Relaxed structures: Fm-3m NaCl(100) on R-3m MgAl2Se4(0001)

5 cells of NaCl(100) on 6 of MgAl2Se4(0001), with [011] along [1-210]; the film is strained by +2.6% and −1.3% in the plane and +0.0% along its normal. The learned potential PET-MAD placed the film on the substrate, for up to three pairs of terminations. DFT then relaxed up to 6 Å on each side of the interface, with the rest of the substrate held and the rest of the film rigid, and the same atoms of each slab alone.

The interface (24 Al, 35 Cl, 12 Mg, 35 Na and 48 Se atoms), relaxed in r2SCAN+rVV10:
154
Lattice="3.8742 0 0 0 20.1307 0 0 0 56" pbc="T T F"
Se 1.94 1.104 6.743
Se 0.003 4.459 6.743
Se 1.94 7.814 6.743
Se 0.003 11.169 6.743
Se 1.94 14.524 6.743
Se 0.003 17.88 6.743
Al 0.003 2.222 7.803
Al 1.94 5.577 7.803
Al 0.003 8.932 7.803
Al 1.94 12.288 7.803
Al 0.003 15.643 7.803
Al 1.94 18.998 7.803
Se 0.001 2.236 10.086
Se 1.938 5.591 10.086
Se 0.001 8.946 10.086
Se 1.938 12.301 10.086
Se 0.001 15.656 10.086
Se 1.938 19.012 10.086
Mg 1.937 1.118 11.521
Mg 0 4.473 11.521
Mg 1.937 7.829 11.521
Mg 0 11.184 11.521
Mg 1.937 14.539 11.521
Mg 0 17.894 11.521
Se 0 0 12.953
Se 1.937 3.355 12.953
Se 0 6.71 12.953
Se 1.937 10.065 12.953
Se 0 13.421 12.953
Se 1.937 16.776 12.953
Al 0 0 15.238
Al 1.937 3.355 15.238
Al 0 6.71 15.238
Al 1.937 10.065 15.238
Al 0 13.421 15.238
Al 1.937 16.776 15.238
Se 1.937 1.118 16.29
Se 0 4.473 16.29
Se 1.937 7.829 16.29
Se 0 11.184 16.29
Se 1.937 14.539 16.29
Se 0 17.894 16.29
Se 0 0 19.608
Se 1.937 3.355 19.608
Se 0 6.71 19.608
Se 1.937 10.065 19.608
Se 0 13.421 19.608
Se 1.937 16.776 19.608
Al 1.937 1.118 20.66
Al 0 4.473 20.66
Al 1.937 7.829 20.66
Al 0 11.184 20.66
Al 1.937 14.539 20.66
Al 0 17.894 20.66
Se 1.937 1.118 22.945
Se 0 4.473 22.945
Se 1.937 7.829 22.945
Se 0 11.184 22.945
Se 1.937 14.539 22.945
Se 0 17.894 22.945
Mg 0 0 24.377
Mg 1.937 3.355 24.377
Mg 0 6.71 24.377
Mg 1.937 10.065 24.377
Mg 0 13.421 24.377
Mg 1.937 16.776 24.377
Se 0.004 2.233 25.825
Se 1.934 5.591 25.81
Se 0.005 8.946 25.788
Se 1.933 12.303 25.794
Se 0.004 15.654 25.812
Se 1.934 19.009 25.831
Al 0.009 2.247 28.113
Al 1.933 5.614 28.094
Al 0.015 8.957 28.068
Al 1.93 12.29 28.074
Al 0.008 15.631 28.095
Al 1.936 18.998 28.12
Se 3.862 6.735 29.143
Se 1.959 10.06 29.12
Se 3.86 13.391 29.141
Se 3.865 0 29.178
Se 1.953 3.383 29.16
Se 1.951 16.744 29.159
Cl 1.184 2.011 32.511
Cl 1.235 6.029 32.523
Cl 1.241 14.137 32.514
Cl 1.191 18.156 32.51
Na 3.14 0.016 32.59
Na 3.136 4.018 32.612
Na 3.13 8.055 32.634
Cl 1.149 10.081 32.581
Na 3.14 12.112 32.63
Na 3.146 16.147 32.614
Cl 3.131 0.022 35.33
Na 1.192 2.026 35.315
Cl 3.141 4.035 35.334
Na 1.204 6.046 35.321
Cl 3.137 8.059 35.349
Na 1.201 10.085 35.334
Cl 3.136 12.113 35.346
Na 1.203 14.122 35.317
Cl 3.14 16.137 35.334
Na 1.197 18.148 35.316
Na 3.139 0.025 38.106
Cl 1.202 2.038 38.106
Na 3.139 4.051 38.106
Cl 1.202 6.064 38.106
Na 3.139 8.077 38.106
Cl 1.202 10.09 38.106
Na 3.139 12.104 38.106
Cl 1.202 14.117 38.106
Na 3.139 16.13 38.106
Cl 1.202 18.143 38.106
Cl 3.139 0.025 40.881
Na 1.202 2.038 40.881
Cl 3.139 4.051 40.881
Na 1.202 6.064 40.881
Cl 3.139 8.077 40.881
Na 1.202 10.09 40.881
Cl 3.139 12.104 40.881
Na 1.202 14.117 40.881
Cl 3.139 16.13 40.881
Na 1.202 18.143 40.881
Na 3.139 0.025 43.656
Cl 1.202 2.038 43.656
Na 3.139 4.051 43.656
Cl 1.202 6.064 43.656
Na 3.139 8.077 43.656
Cl 1.202 10.09 43.656
Na 3.139 12.104 43.656
Cl 1.202 14.117 43.656
Na 3.139 16.13 43.656
Cl 1.202 18.143 43.656
Cl 3.141 0.024 46.419
Na 1.213 2.042 46.449
Cl 3.141 4.05 46.419
Na 1.213 6.068 46.449
Cl 3.141 8.076 46.419
Na 1.213 10.095 46.449
Cl 3.141 12.102 46.419
Na 1.213 14.121 46.449
Cl 3.141 16.128 46.419
Na 1.213 18.147 46.449
Na 3.143 0.023 49.152
Na 3.143 4.049 49.152
Na 3.143 8.075 49.152
Na 3.143 12.101 49.152
Na 3.143 16.128 49.152
Cl 1.205 2.034 49.257
Cl 1.205 6.061 49.257
Cl 1.205 10.087 49.257
Cl 1.205 14.113 49.257
Cl 1.205 18.139 49.257

The strained slab of Fm-3m NaCl(100) alone (35 Cl and 35 Na atoms), relaxed in r2SCAN+rVV10:
70
Lattice="3.8742 0 0 0 20.1307 0 0 0 30.24" pbc="T T F"
Cl 1.201 2.034 6.749
Cl 1.204 10.084 6.747
Cl 1.204 14.114 6.746
Cl 1.202 18.137 6.749
Cl 1.2 6.055 6.751
Na 3.138 0.019 6.853
Na 3.139 4.041 6.86
Na 3.138 8.07 6.852
Na 3.143 12.098 6.854
Na 3.141 16.122 6.851
Na 1.199 2.034 9.55
Na 1.196 6.059 9.548
Na 1.204 10.084 9.542
Na 1.205 14.115 9.546
Na 1.199 18.141 9.543
Cl 3.135 0.021 9.58
Cl 3.137 4.044 9.587
Cl 3.141 8.072 9.583
Cl 3.138 12.099 9.579
Cl 3.137 16.125 9.582
Na 3.139 0.025 12.344
Cl 1.202 2.038 12.344
Na 3.139 4.051 12.344
Cl 1.202 6.064 12.344
Na 3.139 8.077 12.344
Cl 1.202 10.09 12.344
Na 3.139 12.104 12.344
Cl 1.202 14.117 12.344
Na 3.139 16.13 12.344
Cl 1.202 18.143 12.344
Cl 3.139 0.025 15.119
Na 1.202 2.038 15.119
Cl 3.139 4.051 15.119
Na 1.202 6.064 15.119
Cl 3.139 8.077 15.119
Na 1.202 10.09 15.119
Cl 3.139 12.104 15.119
Na 1.202 14.117 15.119
Cl 3.139 16.13 15.119
Na 1.202 18.143 15.119
Na 3.139 0.025 17.894
Cl 1.202 2.038 17.894
Na 3.139 4.051 17.894
Cl 1.202 6.064 17.894
Na 3.139 8.077 17.894
Cl 1.202 10.09 17.894
Na 3.139 12.104 17.894
Cl 1.202 14.117 17.894
Na 3.139 16.13 17.894
Cl 1.202 18.143 17.894
Cl 3.141 0.024 20.656
Na 1.213 2.042 20.687
Cl 3.141 4.05 20.656
Na 1.213 6.068 20.687
Cl 3.141 8.076 20.656
Na 1.213 10.095 20.687
Cl 3.141 12.102 20.656
Na 1.213 14.121 20.687
Cl 3.141 16.128 20.656
Na 1.213 18.147 20.687
Na 3.143 0.023 23.389
Na 3.143 4.049 23.389
Na 3.143 8.075 23.389
Na 3.143 12.101 23.389
Na 3.143 16.128 23.389
Cl 1.205 2.034 23.494
Cl 1.205 6.061 23.494
Cl 1.205 10.087 23.494
Cl 1.205 14.113 23.494
Cl 1.205 18.139 23.494
